Relaxed point defects in AgCd2InS4 (I-42m)

Each is one defect in a periodic cell, named by the atoms that it adds and removes. Nearby atoms may have rearranged, and its site needn't be the most stable one. Unless it was free, the lattice is the bulk crystal's, which may come from another functional.

In in place of one Ag atom (Ag5Cd12In7S24, charge +2), relaxed in r2SCAN:
48
Lattice="2.9465 -8.8394 -5.761 2.9465 8.8394 -5.761 8.8394 -2.9465 5.761" pbc="T T T"
Cd 5.829 -2.977 -8.578
S 7.296 -4.488 -7.183
S 10.316 -1.47 -7.179
S 4.459 -1.422 -7.16
S 4.437 4.431 -7.174
S 7.327 1.436 -7.142
Ag 8.785 -2.966 -5.772
In 5.913 -5.865 -5.68
In 5.887 0.002 -5.723
Ag 8.838 2.95 -5.746
S 7.352 -7.353 -4.357
S 10.329 -4.447 -4.362
S 13.254 -1.479 -4.377
S 4.416 7.359 -4.367
S 4.43 -4.439 -4.343
S 7.324 -1.45 -4.343
S 4.442 1.445 -4.325
S 10.365 1.41 -4.345
S 7.305 4.47 -4.329
Cd 8.828 -5.882 -2.873
Cd 5.903 -2.947 -2.871
Cd 2.989 -0.063 -2.928
Cd 8.838 -0.031 -2.893
Cd 5.889 2.93 -2.869
Cd 5.921 -8.775 -2.833
Cd 3.003 -5.872 -2.834
Cd 11.738 -3.01 -2.837
S 10.291 -7.392 -1.415
S 7.389 -4.398 -1.408
S 4.404 -1.49 -1.397
S 10.294 -1.506 -1.428
S 1.475 1.471 -1.391
S 7.458 1.54 -1.438
S 10.315 4.414 -1.402
In 8.803 -8.814 -0.076
In 2.981 -2.979 -0.066
Ag 11.784 -5.869 -0.01
In 8.843 -2.95 -0.038
Ag 5.946 0.032 -0.043
Ag 11.786 -0.035 -0.007
In 8.818 2.915 0.069
S 10.271 -4.374 1.399
S 7.415 -1.508 1.383
S 10.303 1.485 1.418
Cd 8.9 -5.935 2.814
Cd 5.865 -2.882 2.812
Cd 8.784 0.028 2.833
In 8.839 -2.951 5.753

In in place of one Ag atom (Ag5Cd12In7S24, charge +1, atomic moments summing to 0.7 μB), relaxed in r2SCAN:
48
Lattice="2.9465 -8.8394 -5.761 2.9465 8.8394 -5.761 8.8394 -2.9465 5.761" pbc="T T T"
In 5.903 0.001 -11.504
Cd 5.846 -2.985 -8.589
S 7.34 -4.457 -7.173
S 10.346 -1.454 -7.175
S 4.456 -1.431 -7.167
S 7.329 1.434 -7.17
S 4.44 4.447 -7.171
Ag 8.826 -2.945 -5.759
In 5.927 -5.862 -5.721
In 5.895 0.004 -5.745
S 10.342 -4.455 -4.355
S 7.339 -7.347 -4.348
S 4.444 -4.449 -4.347
S 7.33 -1.442 -4.348
S 13.189 -1.417 -4.328
S 4.453 1.443 -4.344
S 10.33 1.444 -4.343
S 7.336 4.43 -4.337
S 4.476 7.287 -4.319
Cd 8.835 -5.889 -2.88
Cd 5.9 -2.943 -2.881
Cd 2.981 -0.043 -2.924
Cd 8.838 -0.015 -2.888
Cd 5.889 2.934 -2.872
Cd 5.917 -8.81 -2.844
Cd 2.978 -5.869 -2.846
Cd 11.744 -2.987 -2.841
S 10.283 -7.398 -1.415
S 7.395 -4.391 -1.422
S 4.386 -1.51 -1.41
S 10.278 -1.504 -1.415
S 1.526 1.523 -1.442
S 7.409 1.502 -1.428
S 10.273 4.375 -1.434
In 8.794 -8.799 -0.034
Ag 5.895 -5.889 -0.009
Ag 11.784 -5.883 -0.008
In 2.987 -2.996 -0.028
In 8.833 -2.948 -0.022
Ag 5.906 0.007 -0.02
Ag 11.785 -0.022 -0.004
In 8.81 2.913 0.025
S 10.273 -4.38 1.401
S 7.401 -1.51 1.397
S 10.288 1.499 1.407
Cd 8.879 -5.923 2.832
Cd 5.866 -2.911 2.829
Cd 8.799 0.024 2.838

In in place of one Cd atom (Ag6Cd11In7S24, charge +1), loosely relaxed in r2SCAN:
48
Lattice="2.9465 -8.8394 -5.761 2.9465 8.8394 -5.761 8.8394 -2.9465 5.761" pbc="T T T"
Cd 5.893 -2.967 -8.645
S 4.464 -1.451 -7.175
S 10.359 -1.44 -7.163
S 7.29 1.463 -7.222
S 4.501 4.416 -7.225
S 7.316 -4.455 -7.15
In 5.899 -5.929 -5.768
Ag 8.845 -2.955 -5.766
In 5.854 -0.003 -5.741
S 10.369 -4.446 -4.354
S 7.32 -1.438 -4.366
S 10.331 1.428 -4.353
S 4.455 7.31 -4.355
S 7.333 -7.325 -4.329
S 4.414 -4.496 -4.302
S 13.26 -1.396 -4.305
S 4.449 1.452 -4.337
S 7.335 4.44 -4.341
Cd 5.916 -8.873 -2.908
In 2.95 -5.899 -2.883
Cd 8.861 -5.878 -2.886
Cd 5.906 -2.926 -2.857
Cd 2.928 0.008 -2.883
Cd 8.82 -0.009 -2.877
Cd 5.888 2.952 -2.857
Cd 11.775 -2.968 -2.849
S 10.299 -7.398 -1.42
S 7.403 -4.388 -1.424
S 4.377 -1.501 -1.42
S 10.275 -1.509 -1.421
S 1.491 1.511 -1.413
S 7.402 1.509 -1.413
S 10.297 4.382 -1.403
In 8.836 -8.803 -0.023
Ag 5.895 -5.888 -0.014
Ag 11.776 -5.879 -0.001
In 2.985 -2.944 0.013
In 8.832 -2.943 0
Ag 0.008 0.003 0.001
Ag 5.889 0.01 -0.003
Ag 11.788 -0.014 -0.016
In 8.848 2.938 -0.003
S 10.274 -4.386 1.414
S 7.392 -1.51 1.409
S 10.296 1.499 1.398
Cd 8.813 -5.883 2.847
Cd 5.907 -2.956 2.882
Cd 8.842 0 2.853

Ag in place of one Cd atom (Ag13Cd23In12S48, charge -1), relaxed in r2SCAN:
96
Lattice="-8.8394 -8.8394 -5.761 8.8394 -8.8394 -5.761 5.8929 -5.8929 11.522" pbc="T T T"
S -1.492 -16.18 -10.108
Ag -0.013 -14.733 -8.64
S 1.443 -16.227 -7.176
S -1.442 -13.24 -7.172
S 4.453 -13.219 -7.169
In 0.046 -17.657 -5.787
Ag -2.93 -14.725 -5.765
Ag 2.936 -14.748 -5.765
In -5.883 -11.777 -5.755
In -0.037 -11.812 -5.787
In 5.883 -11.781 -5.766
Ag -2.951 -8.838 -5.761
Ag 2.945 -8.849 -5.764
S 7.33 -13.22 -4.352
S -7.327 -10.347 -4.358
S -4.459 -7.331 -4.354
S 4.461 -16.24 -4.333
S 1.437 -13.213 -4.345
S 4.454 -10.355 -4.337
S -1.432 -10.337 -4.336
S 1.443 -7.33 -4.342
Cd 2.949 -17.691 -2.875
Cd 0.008 -14.736 -2.898
Cd 5.894 -14.725 -2.88
Cd -2.944 -11.785 -2.888
Cd 2.943 -11.792 -2.89
Cd 8.838 -11.771 -2.887
Cd -5.923 -8.811 -2.857
Cd 0 -8.838 -2.878
Cd 5.927 -8.819 -2.908
Cd -2.967 -5.894 -2.883
Cd 2.966 -5.894 -2.88
S 4.374 -19.192 -1.41
S 1.513 -16.166 -1.415
S 7.402 -16.162 -1.421
S -1.504 -13.3 -1.42
S 4.38 -13.295 -1.412
S -4.377 -10.281 -1.422
S 1.515 -10.274 -1.415
S 7.409 -10.276 -1.408
S -1.516 -7.401 -1.414
S 4.39 -7.41 -1.41
S 1.52 -4.384 -1.413
Ag 5.884 -23.554 -0.006
Ag 0.012 -17.685 0.002
Ag 5.902 -17.684 0.005
In -2.938 -14.732 0.003
In 2.952 -14.738 0.007
In 8.841 -14.738 0.004
Ag -5.888 -11.788 -0.003
Ag 0.003 -11.784 -0.006
Ag 5.901 -11.784 -0.009
In -2.956 -8.841 0.002
In 2.96 -8.839 -0.005
Ag 0.001 -5.893 -0.006
S 1.517 -19.192 1.41
S 7.383 -19.185 1.414
S -1.502 -16.171 1.415
S 4.38 -16.17 1.414
S 10.281 -16.167 1.42
S -4.377 -13.299 1.416
S 1.514 -13.291 1.411
S 7.398 -13.3 1.414
S -1.511 -10.279 1.415
S 4.39 -10.279 1.414
S 10.278 -10.293 1.427
S 1.513 -7.406 1.411
S 7.409 -7.415 1.416
S 4.378 -4.393 1.423
Cd 2.975 -17.713 2.909
Cd 8.805 -17.709 2.854
Cd 0.005 -14.726 2.886
Cd 5.895 -14.747 2.884
Cd 11.784 -14.733 2.887
Cd -2.948 -11.785 2.899
Cd 2.952 -11.784 2.879
Cd 8.839 -11.791 2.882
Cd 0.001 -8.84 2.883
Cd 5.908 -8.84 2.872
Cd 2.946 -5.897 2.884
S 1.435 -16.24 4.338
S -1.421 -13.22 4.342
S 4.461 -13.223 4.346
S 10.337 -13.226 4.339
S 1.449 -10.35 4.333
S 4.467 -7.333 4.345
S 1.433 -4.455 4.344
S 7.329 -16.246 4.352
S 7.33 -10.35 4.352
In 5.896 -11.789 5.765
In 11.811 -11.831 5.789
In -0.024 -11.745 5.791
Ag 2.948 -8.837 5.758
S 4.456 -10.351 7.177
Cd 5.898 -8.843 8.643
S 4.389 -7.412 10.099
